Relaxed structures: Fm-3m Ag(100) on F-43m BP(100)

5 cells of Ag(100) on 4 of BP(100), with [031] along [01-1]; the film is strained by −0.8% and −0.8% in the plane and +1.1% along its normal. The learned potential PET-MAD placed the film on the substrate, for up to three pairs of terminations. DFT then relaxed up to 6 Å on each side of the interface, with the rest of the substrate held and the rest of the film rigid, and the same atoms of each slab alone.

The interface (Ag30B40P40), relaxed in r2SCAN+rVV10:
110
Lattice="0 6.4021 0 -6.4021 0 0 0 0 48" pbc="T T F"
B -3.207 3.197 7.254
B -0.006 6.398 7.254
P -3.199 1.452 7.532
P -0.001 1.741 7.529
P -6.4 4.653 7.532
P -3.202 4.942 7.529
B -4.802 1.599 8.725
B -1.598 1.602 8.727
B -4.799 4.803 8.727
B -1.601 4.8 8.725
P -4.797 0 9.871
P -1.602 0 9.869
P -4.803 3.201 9.869
P -1.596 3.201 9.871
B -3.2 0.001 10.995
B 0 0 10.995
B -6.401 3.202 10.995
B -3.201 3.201 10.995
P -3.201 1.601 12.126
P 0 1.601 12.126
P -3.201 4.802 12.126
P 0 4.802 12.126
B -4.802 1.601 13.258
B -1.601 1.601 13.258
B -4.802 4.802 13.258
B -1.601 4.802 13.258
P -4.802 0 14.389
P -1.601 0 14.389
P -4.802 3.201 14.389
P -1.601 3.201 14.389
B -3.201 0 15.521
B 0 0 15.521
B -3.201 3.201 15.521
B 0 3.201 15.521
P -3.201 1.601 16.653
P 0 1.601 16.653
P -3.201 4.802 16.653
P 0 4.802 16.653
B -4.802 1.601 17.785
B -1.601 1.601 17.785
B -4.802 4.802 17.785
B -1.601 4.802 17.785
P -4.802 0 18.916
P -1.601 0 18.916
P -4.802 3.201 18.916
P -1.601 3.201 18.916
B -3.201 0 20.048
B 0 0 20.048
B -3.201 3.201 20.048
B 0 3.201 20.048
P -3.201 1.601 21.18
P 0 1.601 21.18
P -3.201 4.802 21.18
P 0 4.802 21.18
B -4.802 1.601 22.311
B -1.601 1.601 22.311
B -4.802 4.802 22.311
B -1.601 4.802 22.311
P -4.802 0 23.445
P -1.6 0.001 23.445
P -4.8 3.201 23.442
P -1.602 3.201 23.442
B -3.201 0 24.579
B 0 0 24.579
B -3.201 3.201 24.578
B 0 3.201 24.569
P -3.206 1.599 25.711
P -0.004 1.61 25.706
P -6.398 4.792 25.706
P -3.197 4.804 25.712
B -4.807 1.623 26.85
B -1.606 1.591 26.844
B -4.798 4.812 26.846
B -1.596 4.78 26.848
P -4.852 0.014 27.966
P -4.809 3.219 27.99
P -1.596 3.184 27.988
P -1.548 6.389 27.965
B -3.199 6.4 28.893
B -0.003 3.206 28.976
Ag -3.2 3.217 29.988
Ag -1.918 0.69 30.556
Ag -5.775 1.889 30.614
Ag -0.621 4.541 30.608
Ag -4.479 5.743 30.561
Ag -6.4 0.014 32.625
Ag -3.817 1.324 32.557
Ag -1.318 2.583 32.571
Ag -5.078 3.848 32.572
Ag -2.578 5.106 32.556
Ag -1.919 0.647 34.641
Ag -5.753 1.944 34.63
Ag -3.198 3.215 34.645
Ag -0.643 4.487 34.63
Ag -4.477 5.784 34.641
Ag -6.399 0.014 36.701
Ag -3.838 1.295 36.701
Ag -1.277 2.575 36.701
Ag -5.118 3.855 36.701
Ag -2.558 5.136 36.701
Ag -1.92 0.653 38.773
Ag -5.761 1.933 38.773
Ag -3.201 3.214 38.773
Ag -0.64 4.494 38.773
Ag -4.481 5.775 38.773
Ag -0.001 0.014 40.805
Ag -3.842 1.294 40.805
Ag -1.281 2.575 40.805
Ag -5.122 3.855 40.805
Ag -2.562 5.135 40.805

The strained slab of Fm-3m Ag(100) alone (Ag30), relaxed in r2SCAN+rVV10:
30
Lattice="0 6.4021 0 -6.4021 0 0 0 0 24" pbc="T T F"
Ag -1.918 0.653 6.863
Ag -5.76 1.934 6.863
Ag -3.199 3.214 6.863
Ag -0.638 4.494 6.863
Ag -4.479 5.775 6.863
Ag -6.399 0.012 8.896
Ag -3.838 1.293 8.896
Ag -1.277 2.573 8.896
Ag -5.118 3.853 8.896
Ag -2.557 5.134 8.896
Ag -1.915 0.652 10.968
Ag -5.757 1.933 10.968
Ag -3.196 3.213 10.968
Ag -0.635 4.494 10.968
Ag -4.476 5.774 10.968
Ag -6.395 0.013 13.033
Ag -3.834 1.293 13.033
Ag -1.273 2.574 13.033
Ag -5.115 3.854 13.033
Ag -2.554 5.134 13.033
Ag -1.916 0.651 15.105
Ag -5.758 1.932 15.105
Ag -3.197 3.212 15.105
Ag -0.636 4.493 15.105
Ag -4.477 5.773 15.105
Ag -6.399 0.012 17.137
Ag -3.838 1.293 17.137
Ag -1.277 2.573 17.137
Ag -5.119 3.853 17.137
Ag -2.558 5.134 17.137

The interface (Ag30B40P40), relaxed in r2SCAN+rVV10:
110
Lattice="0 6.4021 0 -6.4021 0 0 0 0 50.4" pbc="T T F"
P -3.2 1.593 7.634
P -6.401 4.794 7.634
B -4.329 1.6 9.103
B -2.072 1.602 9.107
B -5.274 4.803 9.107
B -1.128 4.801 9.103
P -4.801 0 10.083
P -1.599 0 10.081
P -4.8 3.201 10.081
P -1.599 3.201 10.083
B -6.401 0.044 11.237
B -6.401 3.156 11.238
B -3.2 3.245 11.237
B -3.2 6.357 11.238
P -3.2 1.6 12.349
P -6.401 4.801 12.349
P 0 1.599 12.388
P -3.201 4.801 12.388
B -4.802 1.601 13.5
B -1.601 1.601 13.5
B -4.802 4.802 13.5
B -1.601 4.802 13.5
P -4.802 0 14.632
P -1.601 0 14.632
P -4.802 3.201 14.632
P -1.601 3.201 14.632
B -3.201 0 15.764
B 0 0 15.764
B -3.201 3.201 15.764
B 0 3.201 15.764
P -3.201 1.601 16.895
P 0 1.601 16.895
P -3.201 4.802 16.895
P 0 4.802 16.895
B -4.802 1.601 18.027
B -1.601 1.601 18.027
B -4.802 4.802 18.027
B -1.601 4.802 18.027
P -4.802 0 19.159
P -1.601 0 19.159
P -4.802 3.201 19.159
P -1.601 3.201 19.159
B -3.201 0 20.291
B 0 0 20.291
B -3.201 3.201 20.291
B 0 3.201 20.291
P -3.201 1.601 21.422
P 0 1.601 21.422
P -3.201 4.802 21.422
P 0 4.802 21.422
B -4.802 1.601 22.554
B -1.601 1.601 22.554
B -4.802 4.802 22.554
B -1.601 4.802 22.554
P -4.802 0 23.686
P -1.601 0 23.686
P -4.802 3.201 23.686
P -1.601 3.201 23.686
B -0.004 0.005 24.819
B -3.195 3.22 24.817
B -0.005 3.196 24.824
B -3.194 6.386 24.811
P -3.192 1.598 25.887
P -0.011 1.595 25.962
P -3.191 4.81 26.006
P -0.003 4.806 25.952
B -4.743 1.595 27.006
B -1.666 1.594 27.068
B -4.84 4.811 27.114
B -1.547 4.813 27.154
P -4.83 0.07 28.227
P -4.807 3.14 28.188
P -1.597 0.056 28.312
P -1.579 3.153 28.264
B -6.379 0.726 29.206
B -6.367 2.525 29.151
B -3.213 3.506 29.184
B -3.25 6.057 29.218
P -3.559 4.74 30.553
P -6.054 1.731 30.874
Ag -3.937 1.336 32.335
Ag -5.226 3.967 32.345
Ag -1.424 2.612 32.433
Ag -0.115 6.401 32.55
Ag -2.533 5.194 32.639
Ag -2.023 0.739 34.549
Ag -5.819 1.989 34.533
Ag -3.291 3.235 34.52
Ag -4.559 5.822 34.539
Ag -0.662 4.506 34.562
Ag -0.074 0.066 36.605
Ag -3.912 1.332 36.619
Ag -1.349 2.626 36.614
Ag -5.178 3.896 36.621
Ag -2.624 5.18 36.598
Ag -1.986 0.7 38.669
Ag -5.828 1.98 38.669
Ag -3.267 3.26 38.669
Ag -0.706 4.541 38.669
Ag -4.547 5.821 38.669
Ag -0.069 0.058 40.741
Ag -3.91 1.338 40.741
Ag -1.349 2.619 40.741
Ag -5.19 3.899 40.741
Ag -2.629 5.179 40.741
Ag -1.991 0.699 42.774
Ag -5.832 1.979 42.774
Ag -3.271 3.26 42.774
Ag -0.71 4.54 42.774
Ag -4.551 5.821 42.774
